Relaxed structures: GeS on WSe2

In the stack, the two sheets are strained by up to about 3% to share a cell.

The stack (Ge8S8Se14W7), relaxed in r2SCAN+rVV10:
37
Lattice="5.762 0 0 2.835 11.3884 0 0 0 23.327" pbc="T T F"
Se 4.79 1.623 6.994
Se 1.906 3.252 6.993
Se 4.78 4.881 6.993
Se 1.892 6.51 6.996
Se 4.767 8.135 6.998
Se 7.642 9.762 6.998
Se 4.755 11.387 6.999
W 0.005 0.004 8.67
W 2.881 1.628 8.67
W 5.752 3.25 8.661
W 2.866 4.883 8.665
W 5.741 6.51 8.669
W 2.856 8.138 8.671
W 5.73 9.761 8.673
Se 4.793 1.628 10.35
Se 1.898 3.257 10.332
Se 4.782 4.872 10.332
Se 1.893 6.509 10.343
Se 4.767 8.132 10.349
Se 7.645 9.765 10.344
Se 4.753 11.387 10.344
Ge 2.728 2.792 13.736
Ge 4.868 5.651 13.73
Ge 7.016 8.481 13.72
Ge 3.407 11.336 13.712
S 2.935 0.388 14.01
S 5.087 3.244 14.003
S 7.23 6.078 14.016
S 3.611 8.934 14.002
S 5.806 0.398 16.023
S 2.196 3.241 16.041
S 4.34 6.093 16.039
S 6.49 8.933 16.028
Ge 5.603 2.795 16.316
Ge 1.986 5.64 16.324
Ge 4.137 8.488 16.318
Ge 6.286 11.334 16.319
